Relaxed structures from a DFT study of interstitial H near the interface of SiO2 on the polar faces of GaN

They can include metastable forms and reference structures, such as a clean host or a free molecule. Learned potentials proposed many of the starting structures, and made any amorphous part.

A periodic cell (Ga79H7N75O73Si33, net moment 1 μB), relaxed in r2SCAN:
267
Lattice="11.4786 0 0 -0.4415 11.4701 0 0.483 -0.349 25.1699" pbc="T T T"
N 8.474 7.189 0.499
N 9.378 4.16 0.721
N 5.432 8.002 0.726
N 4.592 11.078 0.658
N 1.89 0.406 0.846
N 6.246 4.865 0.765
N 3.218 5.697 0.778
N 0.129 6.444 0.78
N 10.317 1.165 0.92
N 7.199 1.907 0.914
N 1.015 3.433 0.873
N 2.361 8.767 0.89
N 10.726 9.541 0.864
N 7.724 10.336 0.864
N 4.118 2.682 1
Ga 8.015 5.421 1.276
Ga 10.265 7.708 1.286
Ga 7.22 8.523 1.345
Ga 6.761 0.097 1.412
Ga 3.716 0.844 1.39
Ga 11.119 4.7 1.397
Ga 5 6.187 1.405
Ga 1.875 6.967 1.427
Ga 4.149 9.327 1.38
Ga 1.03 10.061 1.403
Ga 0.574 1.662 1.511
Ga 8.979 2.409 1.456
Ga 5.884 3.169 1.547
Ga 2.772 3.954 1.473
Ga 9.458 10.865 1.512
N 8.064 5.476 3.273
N 10.259 7.751 3.279
N 7.202 8.513 3.304
N 4.125 9.297 3.34
N 6.758 0.102 3.374
N 3.679 0.86 3.369
N 0.59 1.649 3.435
N 8.956 2.414 3.408
N 2.771 3.946 3.405
N 11.148 4.692 3.353
N 4.99 6.235 3.35
N 1.896 6.995 3.374
N 1.02 10.052 3.355
N 9.422 10.822 3.438
N 5.873 3.168 3.462
Ga 1.912 0.356 4.014
Ga 10.294 1.147 4.045
Ga 7.197 1.88 4.034
Ga 4.089 2.651 4.032
Ga 1.002 3.444 4.026
Ga 9.374 4.216 3.986
Ga 6.323 4.975 4.004
Ga 3.231 5.729 4.009
Ga 0.109 6.487 3.966
Ga 8.514 7.238 3.965
Ga 5.439 8.017 3.984
Ga 2.354 8.79 3.988
Ga 10.74 9.518 3.989
Ga 7.641 10.294 3.996
Ga 4.557 11.069 4.02
N 9.373 4.222 5.938
N 3.24 5.734 5.947
N 0.123 6.495 5.929
N 8.509 7.254 5.929
N 5.437 8.022 5.947
N 2.354 8.806 5.945
N 10.747 9.534 5.94
N 1.897 0.362 5.962
N 10.29 1.142 5.992
N 7.179 1.893 5.971
N 4.082 2.67 5.982
N 0.999 3.438 5.957
N 6.311 4.979 5.953
N 7.639 10.301 5.953
N 4.552 11.074 5.974
Ga 1.911 7.012 6.538
Ga 6.764 0.109 6.601
Ga 3.654 0.873 6.593
Ga 0.595 1.652 6.599
Ga 8.944 2.431 6.562
Ga 5.863 3.194 6.579
Ga 2.752 3.967 6.59
Ga 11.148 4.704 6.565
Ga 8.058 5.486 6.618
Ga 4.994 6.245 6.613
Ga 10.27 7.768 6.573
Ga 7.197 8.525 6.605
Ga 4.12 9.288 6.607
Ga 1.017 10.059 6.611
Ga 9.417 10.8 6.574
N 3.644 0.882 8.539
N 8.925 2.435 8.489
N 5.847 3.209 8.526
N 2.717 3.989 8.527
N 11.143 4.692 8.507
N 1.934 7.023 8.463
N 10.265 7.778 8.523
N 9.437 10.794 8.522
N 6.77 0.118 8.555
N 0.606 1.65 8.554
N 8.037 5.488 8.581
N 4.994 6.252 8.571
N 7.203 8.538 8.566
N 4.133 9.294 8.579
N 1.018 10.072 8.587
Ga 10.269 1.155 9.045
Ga 0.164 6.501 9.025
Ga 4.051 2.71 9.084
Ga 4.548 11.112 9.149
Ga 7.168 1.93 9.152
Ga 0.978 3.44 9.22
Ga 9.375 4.201 9.158
Ga 3.217 5.751 9.206
Ga 8.515 7.263 9.225
Ga 5.465 8.008 9.235
Ga 2.34 8.773 9.167
Ga 10.746 9.525 9.232
Ga 7.68 10.322 9.194
Ga 1.907 0.38 9.254
Ga 6.269 4.964 9.264
N 10.231 1.173 10.921
N 0.23 6.511 10.889
N 3.984 2.749 10.964
N 7.128 1.946 11.097
N 9.359 4.195 11.097
N 3.229 5.752 11.127
N 2.379 8.782 11.114
N 7.744 10.354 11.139
N 4.534 11.139 11.129
N 0.9 3.418 11.245
N 8.512 7.256 11.196
N 1.927 0.398 11.305
N 6.218 4.944 11.273
N 5.488 8.039 11.253
N 10.786 9.476 11.268
Ga 4.131 9.329 11.507
Ga 11.107 4.836 11.629
Ga 6.8 0.149 11.706
Ga 0.431 1.562 11.739
Ga 8.921 2.406 11.689
Ga 5.721 3.11 11.734
Ga 10.352 7.585 11.693
Ga 9.538 10.897 11.707
Ga 3.747 1.036 11.751
Ga 2.721 3.987 11.818
Ga 8.017 5.439 11.787
Ga 1.897 6.985 11.812
Ga 7.276 8.602 11.902
Ga 1.094 10.023 11.911
Ga 4.916 6.256 11.977
O 10.625 6.063 13.068
O 10.963 0.335 13.216
O 4.892 2.054 13.205
H 2.74 3.932 13.342
H 1.683 6.911 13.32
O 6.643 -0.181 13.444
O 8.929 1.993 13.455
O 8.174 5.316 13.579
O 7.426 8.924 13.695
O 1.44 9.757 13.655
O 4.798 6.378 13.801
Si 9.819 0.934 14.277
Si 9.598 5.6 14.252
Si 7.078 10.344 14.401
Si 4.975 2.454 14.797
O 8.492 11.122 14.756
O 6.059 3.677 14.857
O 10.155 4.265 14.943
O 3.166 8.1 14.905
Si 2.384 9.515 14.916
O 3.545 10.67 14.888
Si 3.928 6.69 15.126
O 3.527 2.92 15.341
O 2.82 5.499 15.346
O 9.611 6.852 15.279
O 10.566 1.696 15.494
O 5.483 1.221 15.691
O 0.992 3.501 15.654
O 6.087 10.224 15.692
Si 10.902 3.228 15.923
Si 2.499 4.024 15.929
Si 4.744 11.109 15.9
O 7.338 5.886 16.02
Si 6.767 4.354 16.151
O 1.522 9.613 16.266
Si 8.491 6.982 16.424
O 4.779 6.821 16.538
O 8.132 8.553 16.641
O 7.911 3.35 16.688
O 10.412 9.933 16.681
O 5.606 4.467 17.287
Si 0.374 9.6 17.369
Si 8.977 9.714 17.411
O 4.208 10.898 17.403
O 10.37 3.427 17.457
O 2.611 4.082 17.52
O 8.061 11.03 17.615
Si 5.245 5.956 17.849
O 9.083 6.507 17.852
Si 8.839 3.263 18.024
O 0.276 8.107 18.039
O 0.739 10.791 18.426
O 6.569 6.447 18.692
O 8.644 1.866 18.788
Si 4.901 -0.066 18.912
Si 8.016 0.391 18.932
Si 2.706 4.89 18.899
O 4.02 5.847 18.893
O 9.407 9.303 18.93
Si 8.109 6.002 19.046
O 6.424 0.434 19.055
O 8.348 4.396 19.081
O 1.396 5.829 19.108
O 3.964 1.223 19.216
Si 0.876 7.347 19.342
O 2.186 8.251 19.649
O 4.155 10.087 19.834
Si 1.148 -0.064 19.928
O 2.882 3.718 19.983
O 1.575 1.487 20.122
Si 3.082 2.136 20.242
Si 9.424 10.16 20.314
O 8.139 11.135 20.275
O 8.588 6.66 20.427
O 11.222 7.247 20.538
Si 2.878 9.408 20.539
O 10.709 11.124 20.512
O 1.819 10.62 20.798
Si 9.759 7.415 21.25
O 9.422 8.993 21.419
O 3.89 2.136 21.642
O 2.988 8.725 22.006
O 5.286 0.003 22.367
Si 4.795 1.467 22.793
O 9.644 6.786 22.77
Si 1.53 8.908 22.774
O 5.643 8.937 23.399
O 6.033 2.241 23.515
O 4.896 4.473 23.548
O 9.801 2.214 23.627
O 11.037 4.606 23.565
O 2.314 5.032 23.604
O 1.034 7.648 23.634
O 1.119 1.06 23.703
O 8.357 4.399 23.653
O 6.952 6.554 23.669
O 7.746 -0.277 23.836
O 8.278 8.623 23.828
O 1.89 10.126 23.835
O 9.889 10.624 23.834
Ga 5.551 10.667 23.811
O 4.242 6.915 23.896
Si 8.519 7.037 23.919
O 3.683 1.083 23.978
Ga 6.585 3.993 23.973
Ga 0.76 5.88 23.988
Ga 10.854 0.859 24.118
Si 9.787 3.752 24.066
Si 3.757 5.386 24.146
Si 5.708 7.553 24.119
Si 2.351 0.218 24.252
Si 8.421 10.149 24.26
H 1.52 3.051 25.018
H 2.832 8.385 25.041
H 11.173 9.288 25.016
H 7.652 1.522 25.058
H 4.658 2.353 25.153

A periodic cell (Ga79H7N75O73Si33, net moment 1 μB), relaxed in r2SCAN:
267
Lattice="11.4786 0 0 -0.4415 11.4701 0 0.483 -0.349 25.1699" pbc="T T T"
N 8.506 7.206 0.503
N 9.41 4.184 0.712
N 0.165 6.504 0.723
N 5.463 8.01 0.739
N 4.628 11.092 0.665
N 1.922 0.405 0.81
N 6.273 4.875 0.763
N 3.242 5.714 0.786
N 10.344 1.183 0.916
N 7.232 1.924 0.912
N 1.047 3.457 0.861
N 10.768 9.564 0.851
N 7.757 10.35 0.866
N 4.143 2.691 0.991
N 2.403 8.79 0.971
Ga 8.042 5.435 1.273
Ga 10.291 7.737 1.283
Ga 6.797 0.115 1.416
Ga 3.741 0.852 1.382
Ga 11.157 4.744 1.355
Ga 5.029 6.195 1.412
Ga 1.902 6.983 1.438
Ga 7.252 8.537 1.351
Ga 4.194 9.345 1.408
Ga 1.059 10.084 1.435
Ga 0.608 1.679 1.488
Ga 9.013 2.433 1.452
Ga 5.91 3.179 1.543
Ga 2.802 3.966 1.474
Ga 9.492 10.883 1.509
N 11.176 4.719 3.325
N 8.088 5.492 3.27
N 10.286 7.77 3.275
N 7.23 8.528 3.308
N 6.786 0.119 3.377
N 3.702 0.872 3.364
N 0.619 1.667 3.419
N 8.985 2.432 3.404
N 2.799 3.959 3.405
N 5.016 6.249 3.356
N 1.918 7.004 3.384
N 4.163 9.314 3.364
N 1.042 10.075 3.375
N 9.449 10.838 3.435
N 5.897 3.181 3.459
Ga 1.937 0.379 4.02
Ga 10.323 1.164 4.037
Ga 7.226 1.898 4.033
Ga 4.114 2.663 4.03
Ga 1.022 3.464 4.012
Ga 9.406 4.235 3.975
Ga 6.349 4.987 4.005
Ga 3.256 5.742 4.014
Ga 0.132 6.503 3.97
Ga 8.541 7.252 3.965
Ga 5.47 8.028 3.996
Ga 2.382 8.805 3.988
Ga 10.762 9.534 3.997
Ga 7.668 10.31 3.998
Ga 4.586 11.088 4.027
N 1.017 3.453 5.947
N 9.398 4.237 5.93
N 0.143 6.509 5.931
N 8.531 7.266 5.929
N 2.376 8.82 5.947
N 10.767 9.547 5.945
N 1.918 0.379 5.966
N 10.313 1.156 5.987
N 7.202 1.908 5.97
N 4.103 2.683 5.981
N 6.333 4.991 5.953
N 3.261 5.747 5.95
N 5.461 8.033 5.955
N 7.661 10.314 5.955
N 4.574 11.09 5.979
Ga 1.931 7.026 6.541
Ga 6.787 0.123 6.602
Ga 3.675 0.888 6.596
Ga 0.615 1.668 6.599
Ga 8.967 2.446 6.558
Ga 5.885 3.207 6.58
Ga 2.77 3.98 6.587
Ga 11.169 4.717 6.566
Ga 8.081 5.498 6.617
Ga 5.016 6.255 6.617
Ga 10.29 7.781 6.578
Ga 7.221 8.538 6.609
Ga 4.141 9.301 6.609
Ga 1.038 10.073 6.612
Ga 9.438 10.816 6.575
N 3.66 0.894 8.54
N 8.943 2.447 8.487
N 5.864 3.221 8.526
N 2.732 4.001 8.524
N 11.16 4.704 8.508
N 1.948 7.035 8.467
N 10.281 7.788 8.525
N 9.454 10.807 8.522
N 6.788 0.13 8.555
N 0.623 1.663 8.555
N 8.053 5.498 8.582
N 5.011 6.262 8.574
N 7.221 8.548 8.57
N 4.15 9.305 8.58
N 1.035 10.083 8.588
Ga 10.286 1.167 9.047
Ga 0.179 6.512 9.032
Ga 4.067 2.722 9.082
Ga 4.565 11.123 9.147
Ga 7.186 1.942 9.15
Ga 0.994 3.452 9.221
Ga 9.392 4.211 9.16
Ga 3.233 5.762 9.206
Ga 8.532 7.272 9.228
Ga 5.481 8.018 9.238
Ga 2.357 8.785 9.17
Ga 10.761 9.536 9.233
Ga 7.697 10.333 9.195
Ga 1.923 0.39 9.255
Ga 6.284 4.976 9.268
N 10.245 1.182 10.924
N 0.24 6.518 10.897
N 3.994 2.76 10.959
N 7.139 1.955 11.096
N 9.37 4.202 11.1
N 3.24 5.761 11.127
N 2.393 8.791 11.119
N 7.756 10.362 11.14
N 4.546 11.149 11.123
N 0.912 3.428 11.245
N 8.525 7.261 11.199
N 1.938 0.405 11.312
N 6.226 4.956 11.28
N 5.498 8.046 11.256
N 10.795 9.483 11.263
Ga 4.146 9.342 11.51
Ga 11.118 4.844 11.637
Ga 6.811 0.157 11.705
Ga 0.445 1.572 11.736
Ga 8.931 2.413 11.692
Ga 5.731 3.119 11.729
Ga 10.363 7.594 11.698
Ga 9.549 10.904 11.709
Ga 3.76 1.046 11.75
Ga 2.734 3.997 11.817
Ga 8.027 5.445 11.791
Ga 1.91 6.993 11.816
Ga 7.287 8.608 11.899
Ga 1.1 10.027 11.913
Ga 4.92 6.267 11.99
O 10.63 6.058 13.082
O 10.952 0.325 13.222
O 4.895 2.05 13.193
H 2.758 3.943 13.34
H 1.697 6.906 13.322
O 6.192 11.269 13.436
O 8.919 1.982 13.454
O 8.178 5.307 13.582
O 7.429 8.912 13.694
O 1.395 9.714 13.658
O 4.76 6.404 13.814
Si 9.806 0.922 14.28
Si 9.599 5.59 14.262
Si 7.068 10.329 14.399
Si 4.961 2.444 14.786
O 3.53 10.641 14.832
O 8.474 11.114 14.761
O 6.035 3.674 14.857
Si 2.347 9.507 14.92
O 10.146 4.253 14.96
O 3.101 8.078 14.971
Si 3.89 6.678 15.15
O 3.504 2.889 15.322
O 9.6 6.835 15.296
O 2.801 5.466 15.358
O 10.546 1.679 15.502
O 5.471 1.201 15.664
O 0.973 3.475 15.68
O 6.061 10.202 15.679
Si 10.88 3.207 15.942
Si 2.485 3.989 15.938
Si 4.716 11.09 15.86
O 7.311 5.881 16.02
Si 6.744 4.348 16.154
O 1.493 9.681 16.268
Si 8.466 6.972 16.428
O 4.74 6.796 16.565
O 8.113 8.546 16.626
O 7.888 3.344 16.688
O 10.385 9.949 16.701
O 5.585 4.446 17.292
O 4.142 10.892 17.35
Si 0.354 9.622 17.381
Si 8.942 9.712 17.408
O 10.336 3.391 17.475
O 2.623 4.023 17.527
O 8.011 11.019 17.607
Si 5.207 5.924 17.871
O 9.043 6.503 17.864
Si 8.8 3.241 18.035
O 0.284 8.121 18.032
O 0.718 10.79 18.463
O 6.53 6.423 18.71
Si 4.801 -0.034 18.849
O 8.567 1.846 18.796
Si 7.934 0.368 18.921
Si 2.658 4.85 18.898
O 3.985 5.791 18.917
O 9.353 9.288 18.928
O 6.339 0.41 19.018
O 1.339 5.789 19.042
O 3.906 1.291 19.121
O 8.323 4.384 19.089
Si 8.075 5.989 19.059
Si 0.846 7.31 19.324
O 2.183 8.138 19.702
O 3.952 10.179 19.799
Si 1.069 -0.127 19.99
O 2.767 3.692 20.009
O 1.603 1.379 20.247
Si 3.064 2.121 20.244
Si 9.341 10.156 20.304
O 8.022 11.086 20.265
O 8.549 6.654 20.441
O 11.018 -0.282 20.472
O 11.176 7.222 20.493
Si 2.775 9.375 20.543
O 1.559 10.384 20.892
Si 9.742 7.411 21.238
O 9.411 8.992 21.412
O 3.968 2.124 21.585
O 3.186 8.729 21.961
O 5.315 -0.013 22.37
Si 4.841 1.464 22.769
O 9.655 6.787 22.762
O 0.94 7.683 23.241
Si 2.226 8.666 23.255
O 5.665 8.945 23.433
O 6.091 2.227 23.484
O 9.829 2.237 23.619
O 4.887 4.4 23.592
O 8.378 4.408 23.649
O 11.064 4.638 23.567
O 2.33 5.104 23.6
O 1.143 1.14 23.73
O 6.992 6.559 23.679
O 1.814 10.203 23.664
O 7.785 -0.263 23.834
O 8.307 8.635 23.832
O 9.923 10.641 23.834
Ga 5.594 10.683 23.823
O 3.709 1.106 23.945
Ga 0.762 5.968 23.91
O 4.325 6.872 23.866
Si 8.553 7.05 23.924
Ga 6.611 3.981 23.969
Ga 10.879 0.881 24.111
Si 9.816 3.775 24.056
Si 5.759 7.557 24.136
Si 2.368 0.247 24.211
Si 3.782 5.372 24.159
Si 8.458 10.163 24.262
H 1.556 3.067 25.007
H 11.219 9.329 25.002
H 7.686 1.535 25.055
H 4.67 2.366 25.143
H 2.9 8.411 25.068

A periodic cell (Ga79H7N75O73Si33, charge +1), relaxed in r2SCAN:
267
Lattice="11.4786 0 0 -0.4415 11.4701 0 0.483 -0.349 25.1699" pbc="T T T"
N 8.508 7.244 0.51
N 9.424 4.234 0.704
N 0.169 6.577 0.698
N 5.474 8.07 0.736
N 4.638 11.145 0.661
N 1.944 0.471 0.784
N 1.055 3.509 0.834
N 6.278 4.93 0.756
N 3.239 5.766 0.76
N 10.77 9.617 0.84
N 10.356 1.23 0.895
N 7.245 1.972 0.903
N 2.402 8.849 0.872
N 7.768 10.393 0.856
N 4.155 2.741 0.986
Ga 11.169 4.802 1.34
Ga 8.05 5.477 1.283
Ga 10.289 7.791 1.292
Ga 6.814 0.164 1.418
Ga 3.761 0.907 1.401
Ga 9.026 2.482 1.448
Ga 5.029 6.247 1.404
Ga 1.911 7.043 1.415
Ga 7.261 8.583 1.359
Ga 4.195 9.394 1.395
Ga 1.067 10.137 1.401
Ga 0.615 1.733 1.48
Ga 5.922 3.228 1.536
Ga 2.811 4.018 1.462
Ga 9.497 10.934 1.51
N 11.188 4.765 3.307
N 8.096 5.53 3.27
N 5.02 6.29 3.344
N 10.292 7.811 3.271
N 7.236 8.569 3.308
N 4.159 9.353 3.342
N 1.055 10.115 3.34
N 6.795 0.158 3.371
N 3.712 0.914 3.363
N 0.628 1.708 3.404
N 8.996 2.472 3.395
N 5.907 3.222 3.45
N 2.806 4.003 3.39
N 1.926 7.057 3.355
N 9.458 10.88 3.429
Ga 1.944 0.417 4.013
Ga 10.332 1.205 4.038
Ga 7.235 1.939 4.031
Ga 4.123 2.709 4.029
Ga 1.032 3.506 4.006
Ga 9.418 4.275 3.973
Ga 6.354 5.026 4.004
Ga 3.26 5.787 4.005
Ga 0.143 6.546 3.963
Ga 8.546 7.29 3.969
Ga 5.472 8.069 3.99
Ga 2.386 8.848 3.989
Ga 10.774 9.576 3.99
Ga 7.677 10.349 4.002
Ga 4.594 11.124 4.025
N 1.025 3.484 5.939
N 9.407 4.267 5.925
N 6.339 5.023 5.949
N 3.265 5.781 5.94
N 0.153 6.54 5.921
N 8.539 7.296 5.928
N 5.466 8.065 5.947
N 2.381 8.851 5.941
N 10.777 9.578 5.935
N 1.924 0.408 5.955
N 10.323 1.187 5.983
N 7.211 1.939 5.965
N 4.111 2.715 5.975
N 7.67 10.344 5.953
N 4.581 11.118 5.973
Ga 1.937 7.057 6.545
Ga 6.795 0.153 6.6
Ga 3.682 0.917 6.591
Ga 0.624 1.698 6.598
Ga 8.976 2.475 6.559
Ga 5.893 3.237 6.581
Ga 2.778 4.012 6.583
Ga 11.177 4.748 6.565
Ga 8.088 5.525 6.617
Ga 5.021 6.286 6.614
Ga 10.299 7.811 6.575
Ga 7.226 8.567 6.609
Ga 4.147 9.329 6.611
Ga 1.046 10.103 6.614
Ga 9.447 10.845 6.575
N 3.666 0.913 8.536
N 8.952 2.465 8.487
N 5.872 3.24 8.527
N 2.74 4.024 8.52
N 11.166 4.726 8.507
N 1.954 7.057 8.471
N 10.289 7.808 8.522
N 9.462 10.826 8.522
N 6.796 0.148 8.55
N 0.633 1.682 8.554
N 8.06 5.514 8.582
N 5.017 6.282 8.57
N 7.226 8.566 8.571
N 4.154 9.322 8.581
N 1.043 10.102 8.588
Ga 10.295 1.186 9.049
Ga 0.185 6.531 9.038
Ga 4.073 2.742 9.078
Ga 4.573 11.141 9.144
Ga 7.193 1.957 9.151
Ga 1.002 3.474 9.216
Ga 9.398 4.227 9.164
Ga 3.241 5.783 9.209
Ga 8.54 7.287 9.224
Ga 5.486 8.034 9.242
Ga 2.362 8.806 9.181
Ga 10.77 9.553 9.235
Ga 7.703 10.351 9.195
Ga 1.931 0.406 9.257
Ga 6.289 4.996 9.27
N 10.257 1.192 10.929
N 0.243 6.528 10.905
N 4 2.77 10.957
N 7.146 1.958 11.098
N 9.375 4.204 11.106
N 3.248 5.775 11.13
N 2.398 8.807 11.136
N 7.762 10.369 11.141
N 4.554 11.16 11.115
N 0.922 3.442 11.24
N 8.532 7.262 11.197
N 1.945 0.406 11.326
N 6.226 4.967 11.289
N 5.501 8.05 11.266
N 10.803 9.49 11.262
Ga 4.156 9.356 11.512
Ga 11.123 4.851 11.641
Ga 6.816 0.162 11.715
Ga 3.768 1.052 11.743
Ga 0.46 1.587 11.719
Ga 8.937 2.414 11.7
Ga 5.738 3.125 11.719
Ga 10.365 7.604 11.699
Ga 9.555 10.908 11.707
Ga 2.742 4.008 11.812
Ga 8.031 5.449 11.795
Ga 1.915 7.002 11.82
Ga 7.294 8.609 11.889
Ga 1.098 10.029 11.944
Ga 4.919 6.275 12.016
O 10.63 6.045 13.097
O 10.935 0.29 13.23
O 4.909 2.006 13.175
H 2.777 3.947 13.335
H 1.707 6.898 13.327
O 6.18 11.207 13.434
O 8.889 1.931 13.453
O 8.172 5.291 13.59
O 7.452 8.868 13.691
O 1.351 9.66 13.698
O 4.726 6.397 13.852
Si 9.785 0.878 14.279
Si 9.599 5.554 14.266
Si 7.072 10.277 14.395
Si 4.952 2.386 14.768
O 3.521 10.561 14.822
O 8.463 11.071 14.784
O 6.009 3.632 14.856
O 10.133 4.204 14.952
Si 2.316 9.452 14.95
O 3.03 8.009 15.063
Si 3.843 6.615 15.191
O 3.479 2.805 15.281
O 9.595 6.767 15.339
O 2.769 5.386 15.367
O 10.508 1.627 15.516
O 5.452 1.139 15.655
O 0.945 3.4 15.671
O 6.06 10.137 15.674
Si 4.715 11.023 15.828
Si 10.851 3.155 15.939
Si 2.463 3.896 15.91
O 7.259 5.858 16.036
Si 6.72 4.31 16.148
O 1.504 9.68 16.332
Si 8.439 6.925 16.44
O 4.653 6.695 16.644
O 8.148 8.517 16.626
O 7.881 3.318 16.669
O 10.429 9.962 16.814
O 5.572 4.353 17.303
O 4.145 10.805 17.329
Si 0.381 9.511 17.443
Si 8.95 9.674 17.433
O 10.313 3.336 17.481
O 2.625 3.88 17.501
O 7.996 10.962 17.634
Si 5.142 5.794 17.922
O 8.971 6.464 17.896
Si 8.771 3.192 18.026
O 0.263 7.971 17.991
O 0.84 10.491 18.703
Si 4.771 -0.086 18.805
O 8.5 1.798 18.785
O 6.453 6.322 18.774
Si 7.909 0.312 18.936
Si 2.585 4.657 18.891
O 1.264 5.61 19.012
O 3.931 5.572 18.986
O 9.342 9.237 18.959
O 6.31 0.276 19.07
O 3.898 1.25 19.058
O 8.292 4.319 19.098
Si 8.015 5.916 19.083
Si 0.802 7.133 19.27
O 2.215 7.916 19.592
O 3.783 10.168 19.785
O 2.533 3.46 19.975
Si 0.645 11.074 20.194
Si 3.114 1.987 20.276
Si 9.309 10.09 20.337
O 8.03 11.061 20.289
Si 2.842 9.091 20.447
O 8.526 6.576 20.462
O 11.177 7.148 20.49
O 1.853 0.958 20.557
O 10.581 11.089 20.577
O 1.396 9.849 21.144
Si 9.724 7.334 21.236
O 9.404 8.915 21.422
O 4.135 2.199 21.5
O 3.194 8.561 21.933
O 5.308 0.046 22.415
Si 1.824 9.033 22.685
Si 4.897 1.554 22.77
O 9.665 6.776 22.78
O 0.907 7.886 23.268
O 5.706 9.004 23.401
O 6.127 2.325 23.491
O 2.331 5.276 23.528
O 1.133 1.044 23.636
O 9.876 2.307 23.591
O 4.894 4.523 23.552
O 11.1 4.704 23.569
O 8.403 4.485 23.654
O 6.979 6.601 23.679
O 2.106 10.248 23.686
O 7.808 -0.228 23.817
O 8.335 8.655 23.831
Ga 5.613 10.728 23.845
O 9.932 10.669 23.802
O 3.686 1.285 23.892
Ga 0.754 6.081 23.902
O 4.295 7.004 23.911
Si 8.552 7.064 23.936
Ga 6.617 4.091 23.968
Ga 10.87 0.917 24.103
Si 9.841 3.84 24.051
Si 3.78 5.482 24.134
Si 5.764 7.628 24.136
Si 2.426 0.333 24.206
Si 8.47 10.188 24.253
H 7.695 1.59 25.047
H 1.564 3.134 24.98
H 2.926 8.469 25.026
H 11.193 9.369 24.993
H 4.679 2.411 25.139
